Relaxed structures from a DFT study of interstitial H in amorphous InGaZnO4 of low density (4.75 g/cm³)

They can include metastable forms and reference structures, such as a clean host or a free molecule. Learned potentials proposed many of the starting structures, and made any amorphous part.

A periodic cell (24 Ga, 1 H, 24 In, 96 O and 24 Zn atoms, charge +1), relaxed in r2SCAN:
169
Lattice="13.9184 0 0 0 13.9184 0 0 0 13.9184" pbc="T T T"
O 4.192 0.547 0.037
O 6.424 2.192 0.117
In 13.169 4.226 0.134
O 2.003 6.593 0.238
H 2.131 5.645 0.371
Ga 10.341 10.717 0.42
O 12.228 11.516 0.443
O 13.374 8.709 0.54
O 9.745 12.514 0.507
O 5.889 11.821 0.575
O 0.567 0.277 0.656
In 0.373 10.578 0.791
In 6.082 0.13 0.969
O 11.426 0.687 0.989
O 9.067 2.833 0.975
O 6.628 5.168 1.158
O 10.487 7.009 1.279
In 7.069 10.353 1.316
O 13.385 5.72 1.521
Ga 13.149 1.083 1.613
O 12.769 2.89 1.644
Zn 7.315 3.394 1.564
O 4.633 7.823 1.673
In 0.581 7.406 1.751
O 7.483 8.43 1.831
O 2.403 12.335 1.915
Zn 9.744 13.799 1.968
In 10.735 2.755 2.111
O 1.907 9.092 2.135
O 10.369 10.024 2.162
O 7.777 0.294 2.325
Zn 11.761 5.97 2.44
Zn 11.997 11.398 2.411
In 6.365 6.747 2.465
In 9.372 8.014 2.712
Ga 3.589 8.748 2.836
O 13.842 11.054 2.767
O 5.283 13.259 2.922
O 7.833 11.408 2.992
Ga 3.849 12.152 3.022
O 10.839 4.455 3.249
O 10.693 12.495 3.218
O 13.382 0.479 3.309
O 4.542 10.394 3.316
O 10.273 1.279 3.543
O 7.354 3.223 3.478
Ga 7.006 12.95 3.527
O 8.275 6.266 3.594
In 0.822 12.844 3.554
O 13.827 7.889 3.696
Ga 9.525 11.018 3.722
Zn 0.786 9.578 3.768
O 5.487 5.702 4.039
O 10.945 6.988 4.01
In 8.346 1.621 4.237
Ga 9.823 5.51 4.321
O 9.114 9.263 4.34
O 3.507 8.028 4.527
O 2.729 12.626 4.495
In 11.728 13.771 4.572
Zn 12.248 8.135 4.709
In 7.094 4.662 4.935
Ga 5.307 9.961 5.002
O 7.471 13.821 5.037
O 13.358 12.532 5.138
O 6.321 8.411 5.203
O 1.332 10.215 5.5
O 9.932 11.486 5.479
O 6.845 10.878 5.623
In 5.022 6.78 5.733
Ga 7.915 9.258 5.706
O 9.111 4.771 5.816
Ga 2.66 11.532 5.935
O 12.15 9.502 5.958
O 7.636 2.407 6.162
O 4.018 10.325 6.223
Zn 13.436 10.98 6.219
O 10.723 0.372 6.275
In 2.568 8.644 6.329
Ga 10.604 10.183 6.611
O 6.375 5.5 6.734
In 6.809 0.639 6.925
Zn 9.666 12.802 6.893
O 5.308 12.971 7.032
O 9.09 9.193 7.115
O 3.815 7.307 7.277
Ga 6.68 11.742 7.253
In 8.842 3.539 7.432
O 2.308 12.122 7.613
O 7.977 12.984 7.709
Zn 11.251 1.07 7.911
O 13.636 11.157 8.09
O 10.6 11.366 8.112
Zn 3.833 13.098 8.15
O 1.964 9.072 8.276
O 10.23 2.524 8.464
O 6.95 10.453 8.53
Zn 6.42 5.464 8.63
Ga 1.398 10.776 8.634
O 6.076 1.277 8.725
Zn 8.909 10.304 8.766
Zn 3.646 8.271 9.014
Zn 12.306 12.164 9.025
O 12.303 0.234 9.201
O 7.743 3.844 9.172
O 5.096 4.191 9.394
Ga 6.266 2.829 9.656
O 3.652 0.012 9.827
O 4.306 9.896 9.931
O 7.174 6.55 10.124
Ga 5.993 10.516 10.089
Zn 5.693 0.046 10.173
O 0.627 2.123 10.222
O 4.436 6.979 10.219
Zn 9.917 2.909 10.317
Zn 2.416 1.376 10.405
O 1.755 11.114 10.404
Ga 12.807 1.455 10.472
O 9.957 4.971 10.464
O 9.542 9.868 10.493
O 11.899 3.021 10.822
O 12.524 11.283 10.777
O 6.171 12.218 10.777
In 3.99 5.001 10.888
O 2.022 5.615 10.914
Zn 2.695 12.676 10.976
Ga 8.405 5.644 11.114
Ga 5.908 7.556 11.091
O 5.999 1.824 11.281
O 3.099 2.942 11.33
O 6.684 9.227 11.29
Ga 10.861 10.868 11.261
In 1.084 3.809 11.376
In 11.786 5.077 11.365
Zn 3.238 10.107 11.569
Zn 0.241 10.714 11.561
O 13.897 8.712 11.72
O 10.195 12.482 11.824
O 9.051 2.077 11.865
O 1.965 0.257 12.102
O 12.849 0.524 12.11
In 1.352 7.188 12.077
In 8.622 8.965 12.101
O 13.678 5.28 12.222
O 11.573 7.035 12.306
O 7.684 4.502 12.385
O 3.743 11.842 12.424
Ga 7.428 1.601 12.514
O 8.828 6.956 12.5
O 2.926 8.499 12.504
Zn 5.629 12.176 12.629
O 4.702 4.422 12.814
O 10.934 9.672 12.827
Ga 0.509 1.043 12.908
In 4.49 2.327 12.865
O 5.709 6.992 12.852
Ga 12.455 8.523 12.852
Zn 8.563 12.47 12.87
O 7.156 13.726 12.971
O 1.143 11.486 13.137
O 0.628 2.862 13.196
Zn 9.352 3.515 13.155
Ga 6.266 5.274 13.318
In 11.535 13.281 13.278
O 10.963 4.647 13.386
Ga 10.307 6.448 13.522
O 8.482 10.401 13.607
Zn 4.07 7.679 13.77
In 2.575 13.003 13.852

A periodic cell (24 Ga, 1 H, 24 In, 96 O and 24 Zn atoms, charge +1), relaxed in HSE06:
169
Lattice="13.9184 0 0 0 13.9184 0 0 0 13.9184" pbc="T T T"
O 4.202 0.549 0.012
O 6.431 2.185 0.098
In 13.167 4.236 0.141
O 1.969 6.599 0.234
H 2.101 5.655 0.365
Ga 10.356 10.715 0.425
O 13.381 8.715 0.542
O 12.226 11.529 0.463
O 9.751 12.504 0.526
O 5.939 11.812 0.556
O 0.557 0.3 0.672
In 0.34 10.589 0.78
In 6.084 0.125 0.94
O 11.429 0.675 1.016
O 9.078 2.877 1.007
O 6.599 5.17 1.153
O 10.473 6.997 1.295
In 7.111 10.358 1.314
O 13.38 5.722 1.527
Ga 13.144 1.102 1.63
O 12.735 2.899 1.634
Zn 7.305 3.402 1.572
O 4.636 7.834 1.678
In 0.571 7.408 1.753
O 7.482 8.434 1.838
O 2.406 12.365 1.908
Zn 9.749 13.792 1.988
O 1.909 9.071 2.142
In 10.725 2.768 2.153
O 10.366 10.03 2.172
O 7.764 0.295 2.303
In 6.36 6.751 2.445
Zn 11.991 11.396 2.434
Zn 11.758 5.966 2.461
In 9.364 8.006 2.719
Ga 3.586 8.741 2.845
O 13.853 11.066 2.752
O 5.273 13.249 2.882
O 7.831 11.418 2.991
Ga 3.838 12.153 3.021
O 13.393 0.5 3.325
O 10.852 4.452 3.297
O 4.519 10.395 3.337
O 10.695 12.496 3.253
O 7.321 3.225 3.494
In 0.82 12.854 3.543
Ga 6.988 12.959 3.498
O 10.246 1.288 3.562
O 8.276 6.253 3.583
O 13.822 7.882 3.692
Zn 0.782 9.575 3.749
Ga 9.513 11.012 3.732
O 5.49 5.732 4.025
O 10.932 6.993 4.03
In 8.311 1.621 4.223
Ga 9.822 5.517 4.339
O 9.076 9.256 4.327
O 3.493 8.017 4.53
O 2.713 12.619 4.487
In 11.748 13.78 4.572
Zn 12.267 8.099 4.742
In 7.087 4.695 4.915
Ga 5.299 9.959 5.015
O 7.41 13.841 5.006
O 13.36 12.516 5.107
O 6.302 8.411 5.239
O 1.325 10.195 5.491
O 9.906 11.447 5.491
O 6.835 10.864 5.636
In 5.003 6.777 5.725
Ga 7.905 9.25 5.715
O 9.084 4.792 5.824
Ga 2.64 11.515 5.919
O 12.143 9.488 5.97
O 7.677 2.369 6.164
O 3.995 10.315 6.215
Zn 13.431 10.973 6.213
O 10.799 0.331 6.299
In 2.56 8.637 6.325
Ga 10.596 10.157 6.617
O 6.344 5.489 6.711
In 6.808 0.634 6.914
Zn 9.703 12.785 6.9
O 9.088 9.161 7.115
O 5.321 12.97 7.054
O 3.784 7.286 7.257
Ga 6.7 11.752 7.252
In 8.852 3.528 7.409
O 2.302 12.119 7.59
O 7.993 13 7.671
Zn 11.3 1.12 7.903
O 13.649 11.175 8.08
O 10.603 11.341 8.11
Zn 3.805 13.125 8.116
O 1.961 9.072 8.262
O 10.262 2.566 8.44
O 6.974 10.475 8.537
Zn 6.428 5.44 8.614
Ga 1.401 10.775 8.622
O 6.06 1.269 8.703
Zn 8.928 10.272 8.773
Zn 3.644 8.246 8.998
Zn 12.317 12.169 9.027
O 7.733 3.819 9.126
O 12.313 0.249 9.213
O 5.09 4.179 9.386
Ga 6.258 2.817 9.627
O 3.624 0.013 9.811
O 4.326 9.859 9.929
O 7.179 6.538 10.119
Ga 5.998 10.507 10.077
Zn 5.668 0.044 10.155
O 0.616 2.14 10.246
O 4.436 6.957 10.22
Zn 9.918 2.929 10.3
Zn 2.405 1.385 10.412
O 1.767 11.11 10.39
Ga 12.801 1.46 10.494
O 9.961 4.994 10.464
O 9.555 9.878 10.516
O 11.886 3.022 10.824
O 12.531 11.263 10.765
O 6.137 12.209 10.765
In 3.986 4.985 10.872
O 2.027 5.605 10.949
Zn 2.686 12.683 10.982
Ga 8.423 5.676 11.127
Ga 5.91 7.545 11.076
O 5.998 1.824 11.263
O 3.095 2.94 11.348
O 6.695 9.213 11.27
Ga 10.88 10.867 11.284
In 1.084 3.808 11.401
In 11.779 5.068 11.371
Zn 0.255 10.709 11.548
Zn 3.251 10.108 11.553
O 0.005 8.697 11.734
O 9.037 2.1 11.859
O 10.23 12.481 11.858
O 1.948 0.255 12.114
O 12.842 0.54 12.137
In 1.388 7.199 12.079
In 8.615 8.976 12.095
O 13.66 5.249 12.217
O 11.594 7.03 12.322
O 7.708 4.54 12.399
O 3.73 11.844 12.431
Ga 7.423 1.597 12.491
O 8.859 6.986 12.496
O 2.953 8.498 12.499
Zn 5.618 12.168 12.621
O 4.724 4.414 12.782
O 5.725 6.995 12.841
O 10.972 9.681 12.839
Ga 0.506 1.055 12.925
In 4.505 2.331 12.857
Ga 12.474 8.516 12.85
Zn 8.586 12.485 12.886
O 7.165 13.726 12.951
O 1.132 11.49 13.146
O 0.627 2.871 13.217
Zn 9.352 3.515 13.171
Ga 6.269 5.276 13.308
In 11.545 13.288 13.309
O 10.962 4.659 13.384
Ga 10.322 6.458 13.53
O 8.508 10.386 13.608
Zn 4.105 7.703 13.768
In 2.571 13.006 13.849

A periodic cell (24 Ga, 24 In, 96 O and 24 Zn atoms), relaxed in r2SCAN:
168
Lattice="13.9184 0 0 0 13.9184 0 0 0 13.9184" pbc="T T T"
O 4.191 0.533 0.027
O 6.417 2.186 0.127
In 13.335 4.253 0.195
O 2.002 6.673 0.203
Ga 10.331 10.722 0.423
O 12.219 11.522 0.44
O 9.739 12.523 0.507
O 0.553 0.251 0.646
O 13.319 8.713 0.616
O 5.872 11.835 0.585
In 0.364 10.55 0.799
In 6.082 0.138 0.972
O 11.426 0.699 0.979
O 9.06 2.808 0.991
O 6.621 5.163 1.163
O 10.46 7.032 1.291
In 7.042 10.357 1.323
Ga 13.151 1.082 1.603
O 12.796 2.891 1.64
Zn 7.313 3.393 1.573
O 13.378 5.746 1.556
In 0.702 7.375 1.672
O 4.637 7.844 1.671
O 7.471 8.442 1.849
O 2.423 12.382 1.932
Zn 9.749 13.83 1.958
In 10.758 2.795 2.087
O 1.94 9.184 2.126
O 10.361 10.043 2.17
O 7.788 0.313 2.326
Zn 11.759 6.017 2.434
Zn 11.995 11.423 2.405
In 6.338 6.755 2.45
In 9.358 8.029 2.726
Ga 3.612 8.8 2.814
O 13.836 11.077 2.77
O 5.296 13.299 2.936
O 7.829 11.426 2.989
Ga 3.867 12.184 3.035
O 10.845 4.482 3.245
O 10.691 12.522 3.215
O 13.393 0.492 3.303
O 4.582 10.435 3.316
O 10.296 1.316 3.537
O 7.353 3.237 3.491
In 0.832 12.855 3.545
Ga 7.02 12.975 3.529
O 8.272 6.274 3.608
O 13.904 7.868 3.654
Zn 0.804 9.582 3.738
Ga 9.522 11.034 3.714
O 5.489 5.714 4.05
O 10.949 7.018 4.023
In 8.371 1.647 4.242
Ga 9.835 5.531 4.325
O 9.101 9.283 4.342
O 3.559 8.102 4.522
O 2.739 12.652 4.506
In 11.739 13.794 4.563
Zn 12.327 8.134 4.651
In 7.108 4.693 4.938
Ga 5.301 9.958 5.011
O 7.498 13.84 5.04
O 13.37 12.559 5.141
O 6.327 8.417 5.236
O 1.333 10.231 5.483
O 9.946 11.486 5.471
O 6.846 10.883 5.631
In 5.027 6.788 5.744
Ga 7.917 9.268 5.718
O 9.124 4.787 5.822
O 12.165 9.502 5.911
Ga 2.655 11.545 5.934
O 7.646 2.421 6.169
O 4.019 10.349 6.233
Zn 13.436 10.991 6.198
O 10.734 0.376 6.273
In 2.567 8.662 6.315
Ga 10.62 10.169 6.584
O 6.386 5.514 6.759
In 6.838 0.647 6.933
Zn 9.691 12.796 6.887
O 5.335 12.98 7.048
O 9.111 9.185 7.111
O 3.779 7.297 7.258
Ga 6.702 11.747 7.261
In 8.809 3.582 7.453
O 2.301 12.136 7.613
O 8.004 12.988 7.707
Zn 11.226 1.083 7.92
O 13.633 11.159 8.074
O 10.617 11.349 8.095
Zn 3.847 13.073 8.152
O 1.958 9.08 8.262
O 10.19 2.525 8.462
O 6.986 10.458 8.536
Ga 1.392 10.781 8.629
O 6.102 1.282 8.732
Zn 6.366 5.512 8.672
Zn 8.942 10.298 8.764
Zn 3.633 8.273 9.013
Zn 12.307 12.155 9.029
O 12.287 0.228 9.195
O 7.732 3.868 9.204
O 5.074 4.18 9.389
Ga 6.258 2.838 9.666
O 3.658 0.008 9.82
O 4.307 9.94 9.857
O 4.503 6.942 10.107
Ga 6.002 10.512 10.081
Zn 5.7 0.046 10.173
O 0.616 2.116 10.228
O 7.174 6.57 10.164
Zn 9.894 2.911 10.321
Zn 2.405 1.363 10.395
O 1.743 11.118 10.398
Ga 12.798 1.446 10.472
O 9.956 4.971 10.488
O 9.542 9.86 10.503
O 11.867 2.992 10.816
O 12.529 11.265 10.776
O 6.183 12.216 10.776
In 3.974 5.013 10.886
O 2.01 5.621 10.9
Zn 2.697 12.67 10.965
Ga 8.402 5.647 11.134
Ga 5.865 7.554 11.135
O 5.995 1.815 11.283
O 3.1 2.923 11.309
O 6.654 9.229 11.308
Ga 10.873 10.845 11.28
In 1.104 3.808 11.384
In 11.77 5.031 11.432
Zn 3.267 10.107 11.536
Zn 0.25 10.679 11.572
O 13.899 8.708 11.785
O 10.198 12.466 11.825
O 9.042 2.07 11.876
O 1.966 0.237 12.095
O 12.851 0.505 12.102
In 8.602 8.964 12.107
O 13.667 5.227 12.233
In 1.381 7.179 12.168
O 11.575 7.02 12.343
O 3.055 8.441 12.328
O 7.686 4.499 12.403
O 3.749 11.839 12.408
Ga 7.418 1.602 12.522
O 8.814 6.962 12.523
Zn 5.63 12.181 12.629
O 4.728 4.381 12.773
O 10.924 9.663 12.844
Ga 0.512 1.023 12.899
In 4.47 2.314 12.858
O 5.63 6.955 12.867
Ga 12.454 8.504 12.905
Zn 8.562 12.467 12.865
O 7.154 13.722 12.974
O 0.676 2.83 13.199
Zn 9.339 3.511 13.172
O 1.15 11.467 13.154
Ga 6.252 5.265 13.319
In 11.532 13.279 13.277
O 10.927 4.643 13.428
Ga 10.292 6.439 13.543
O 8.464 10.407 13.613
Zn 3.862 7.505 13.827
In 2.575 12.982 13.847

A periodic cell (24 Ga, 1 H, 24 In, 96 O and 24 Zn atoms, charge -1), relaxed in r2SCAN:
169
Lattice="13.9184 0 0 0 13.9184 0 0 0 13.9184" pbc="T T T"
O 6.379 2.209 0.076
O 1.428 6.179 0.234
In 0.088 4.428 0.383
O 12.224 11.447 0.412
Ga 10.278 10.72 0.484
O 5.796 11.913 0.625
O 9.789 12.55 0.559
O 0.656 0.254 0.656
O 13.218 8.632 0.702
In 0.458 10.361 0.804
O 9.049 2.654 0.931
In 6.065 0.195 0.986
O 11.52 0.695 1.01
O 6.673 5.145 1.108
O 10.314 7.133 1.263
O 12.919 2.916 1.421
Zn 7.353 3.363 1.533
Ga 13.254 1.119 1.594
O 4.58 7.617 1.628
In 6.796 10.412 1.574
In 10.855 2.804 1.869
O 13.268 5.597 1.896
In 0.505 7.269 1.867
O 7.363 8.479 1.928
O 2.523 12.366 1.927
Zn 9.796 13.861 1.99
O 1.865 9.021 2.085
O 10.387 10.05 2.224
O 7.825 0.362 2.319
Zn 11.526 5.996 2.3
Zn 12.064 11.418 2.369
In 6.352 6.694 2.454
O 13.916 11.09 2.717
Ga 3.193 7.827 2.796
In 9.277 8.087 2.771
H 2.284 6.51 2.929
O 7.912 11.521 2.991
Ga 4.008 12.185 2.997
O 5.327 13.468 2.955
O 10.653 4.438 3.101
O 5.03 10.634 3.186
O 10.788 12.533 3.218
O 13.51 0.546 3.301
O 7.313 3.219 3.446
O 10.381 1.371 3.472
In 0.925 12.858 3.487
Ga 7.042 13.035 3.53
O 8.208 6.27 3.6
Zn 0.837 9.611 3.733
Ga 9.575 11.076 3.731
O 13.832 7.958 3.816
O 10.868 6.999 4.004
O 5.44 5.698 4.064
In 8.444 1.682 4.161
Ga 9.776 5.502 4.273
O 9.116 9.332 4.391
O 3.761 8.284 4.499
O 2.826 12.634 4.466
In 11.823 13.833 4.532
Zn 12.195 8.144 4.701
Ga 5.262 9.859 4.847
In 7.065 4.625 4.928
O 7.603 13.875 5.031
O 13.445 12.564 5.091
O 6.384 8.394 5.26
O 1.37 10.248 5.481
O 9.978 11.535 5.486
O 6.821 10.875 5.608
O 9.108 4.766 5.787
In 5.097 6.806 5.776
Ga 7.908 9.329 5.753
Ga 2.713 11.557 5.907
O 12.128 9.531 5.966
O 7.623 2.449 6.108
O 4.078 10.361 6.176
Zn 13.445 10.999 6.166
O 10.799 0.396 6.251
In 2.621 8.709 6.295
Ga 10.602 10.231 6.642
O 6.393 5.467 6.741
Zn 9.652 12.869 6.84
In 6.832 0.661 6.882
O 5.305 13.026 6.967
O 3.773 7.295 7.238
O 9.082 9.266 7.167
Ga 6.639 11.747 7.202
In 8.842 3.535 7.399
O 2.324 12.113 7.597
O 7.963 12.982 7.679
Zn 11.268 1.048 7.929
O 13.629 11.186 8.054
O 10.575 11.421 8.133
Zn 3.842 13.116 8.098
O 1.955 9.085 8.237
O 10.215 2.502 8.429
O 6.889 10.507 8.542
Zn 6.445 5.449 8.633
Ga 1.38 10.783 8.619
O 6.067 1.284 8.687
Zn 8.864 10.401 8.798
Zn 3.582 8.252 9.013
Zn 12.276 12.122 9.041
O 7.748 3.813 9.147
O 12.273 0.194 9.247
O 5.108 4.209 9.393
Ga 6.252 2.824 9.648
O 3.622 13.887 9.793
O 4.237 9.873 9.96
Zn 5.657 0.049 10.135
O 7.199 6.585 10.056
Ga 5.915 10.537 10.091
O 4.442 6.975 10.169
O 0.575 2.078 10.251
Zn 9.84 2.92 10.278
Zn 2.372 1.317 10.383
O 1.699 11.067 10.409
Ga 12.756 1.404 10.538
O 9.955 4.968 10.506
O 9.442 9.959 10.55
O 12.49 11.217 10.784
O 6.099 12.234 10.785
O 11.779 2.912 10.863
In 3.941 5.018 10.855
O 1.97 5.626 10.909
Ga 5.922 7.554 11.034
Zn 2.716 12.598 10.952
Ga 8.408 5.694 11.099
O 5.939 1.795 11.249
O 3.119 2.918 11.182
In 1.097 3.781 11.34
O 6.617 9.251 11.287
Ga 10.826 10.866 11.323
In 11.687 4.889 11.64
Zn 3.169 10.014 11.618
Zn 0.202 10.655 11.604
O 8.943 2.066 11.797
O 13.846 8.682 11.891
O 10.202 12.496 11.89
O 1.979 0.184 12.063
O 12.914 0.525 12.187
In 8.524 9.078 12.192
O 7.59 4.525 12.289
O 13.62 5.078 12.254
In 1.233 7.061 12.273
O 11.554 6.957 12.439
O 3.728 11.761 12.417
Ga 7.358 1.555 12.481
O 8.733 7.044 12.452
O 2.86 8.398 12.575
Zn 5.601 12.201 12.659
In 4.403 2.322 12.819
O 4.643 4.409 12.778
O 5.719 6.974 12.789
Ga 0.606 1.063 12.925
O 10.829 9.645 12.876
Ga 12.364 8.48 12.98
Zn 8.566 12.47 12.974
O 7.134 13.703 12.988
Zn 9.147 3.488 13.132
O 1.035 2.834 13.238
O 1.151 11.392 13.179
Ga 6.21 5.245 13.285
In 11.593 13.245 13.328
O 10.603 4.682 13.478
Ga 10.136 6.48 13.531
Zn 4.136 7.675 13.722
O 8.376 10.456 13.748
In 2.576 12.94 13.846
O 4.176 0.537 13.894

A periodic cell (24 Ga, 1 H, 24 In, 96 O and 24 Zn atoms, charge -1), relaxed in HSE06:
169
Lattice="13.9184 0 0 0 13.9184 0 0 0 13.9184" pbc="T T T"
O 6.392 2.201 0.062
O 1.398 6.175 0.22
In 0.054 4.435 0.371
O 12.22 11.463 0.428
Ga 10.29 10.723 0.488
O 5.839 11.904 0.613
O 9.792 12.549 0.577
O 0.652 0.28 0.668
O 13.237 8.64 0.694
In 0.462 10.362 0.811
In 6.066 0.193 0.958
O 11.526 0.693 1.041
O 9.067 2.714 0.964
O 6.646 5.149 1.106
O 10.295 7.106 1.278
O 12.897 2.927 1.445
Zn 7.345 3.375 1.547
Ga 13.256 1.139 1.613
O 4.573 7.614 1.632
In 6.818 10.416 1.58
In 10.85 2.798 1.93
O 13.249 5.612 1.868
In 0.502 7.262 1.857
O 7.354 8.483 1.931
O 2.523 12.387 1.919
Zn 9.8 13.85 2.017
O 1.86 9.009 2.079
O 10.378 10.054 2.229
O 7.815 0.368 2.301
Zn 11.515 5.983 2.332
In 6.343 6.696 2.441
Zn 12.061 11.412 2.382
O 0.007 11.094 2.711
Ga 3.183 7.817 2.792
In 9.265 8.076 2.768
H 2.269 6.491 2.9
O 5.313 13.475 2.913
O 7.904 11.533 2.997
Ga 3.999 12.194 2.994
O 10.671 4.427 3.165
O 5.03 10.656 3.205
O 13.518 0.55 3.315
O 10.791 12.526 3.252
O 10.353 1.367 3.501
O 7.297 3.227 3.468
In 0.922 12.859 3.483
Ga 7.021 13.049 3.502
O 8.204 6.262 3.589
Zn 0.827 9.596 3.721
Ga 9.561 11.067 3.738
O 13.834 7.938 3.806
O 10.853 7.002 4.024
O 5.441 5.716 4.052
In 8.412 1.68 4.158
Ga 9.766 5.511 4.296
O 9.076 9.321 4.372
O 3.73 8.261 4.498
O 2.811 12.629 4.458
In 11.842 13.828 4.538
Zn 12.216 8.105 4.727
In 7.054 4.652 4.921
Ga 5.269 9.877 4.86
O 7.537 13.896 5.004
O 13.451 12.548 5.074
O 6.359 8.398 5.278
O 1.364 10.227 5.472
O 9.951 11.492 5.496
O 6.82 10.858 5.637
O 9.075 4.803 5.809
In 5.073 6.808 5.761
Ga 7.9 9.312 5.758
Ga 2.69 11.542 5.89
O 12.126 9.512 5.973
O 7.664 2.424 6.115
O 4.056 10.354 6.157
Zn 13.444 10.988 6.168
O 10.87 0.348 6.276
In 2.617 8.704 6.29
Ga 10.596 10.197 6.643
O 6.352 5.463 6.722
In 6.832 0.663 6.877
Zn 9.697 12.841 6.859
O 5.323 13.023 7
O 3.751 7.283 7.218
O 9.084 9.223 7.162
Ga 6.67 11.762 7.213
In 8.852 3.537 7.388
O 2.317 12.107 7.575
O 7.985 13.008 7.65
Zn 11.312 1.099 7.921
O 13.64 11.195 8.051
O 10.582 11.387 8.129
Zn 3.815 13.136 8.07
O 1.959 9.086 8.225
O 10.245 2.545 8.409
Zn 6.44 5.434 8.621
O 6.92 10.53 8.556
Ga 1.385 10.779 8.612
O 6.051 1.282 8.668
Zn 8.889 10.352 8.806
Zn 3.585 8.229 9.001
Zn 12.287 12.126 9.044
O 7.732 3.798 9.108
O 12.28 0.21 9.253
O 5.095 4.197 9.388
Ga 6.242 2.817 9.623
O 3.597 13.888 9.779
O 4.262 9.838 9.963
Zn 5.634 0.051 10.12
O 7.203 6.574 10.05
Ga 5.925 10.53 10.086
O 4.448 6.953 10.17
O 0.568 2.092 10.265
Zn 9.853 2.937 10.268
Zn 2.364 1.326 10.392
O 1.712 11.062 10.399
O 9.96 4.991 10.489
Ga 12.752 1.41 10.553
O 9.461 9.964 10.572
In 3.938 5.004 10.846
O 12.496 11.205 10.777
O 6.065 12.229 10.777
O 11.779 2.922 10.859
O 1.976 5.614 10.928
Ga 5.928 7.546 11.022
Zn 2.708 12.604 10.96
Ga 8.425 5.718 11.103
O 5.944 1.797 11.233
O 3.112 2.916 11.21
O 6.635 9.239 11.272
Ga 10.844 10.869 11.346
In 1.093 3.783 11.354
In 11.685 4.902 11.62
Zn 3.18 10.012 11.607
Zn 0.214 10.649 11.595
O 8.939 2.085 11.795
O 13.869 8.671 11.892
O 10.23 12.495 11.921
O 1.956 0.182 12.072
O 12.898 0.541 12.207
O 13.606 5.065 12.242
In 8.525 9.089 12.188
O 7.617 4.556 12.3
In 1.255 7.064 12.273
O 11.569 6.969 12.44
O 8.761 7.071 12.443
O 3.711 11.764 12.429
Ga 7.36 1.552 12.461
O 2.874 8.393 12.571
Zn 5.585 12.2 12.655
In 4.426 2.328 12.812
O 4.669 4.404 12.751
O 5.733 6.978 12.779
Ga 0.593 1.072 12.934
O 10.859 9.654 12.887
Ga 12.386 8.484 12.974
Zn 8.58 12.477 12.989
O 7.141 13.704 12.97
Zn 9.163 3.492 13.142
O 1.001 2.845 13.244
O 1.137 11.397 13.193
Ga 6.22 5.251 13.275
O 10.61 4.704 13.442
In 11.596 13.256 13.361
Ga 10.155 6.494 13.528
Zn 4.16 7.681 13.717
O 8.398 10.448 13.745
In 2.564 12.949 13.843
O 4.185 0.541 13.868
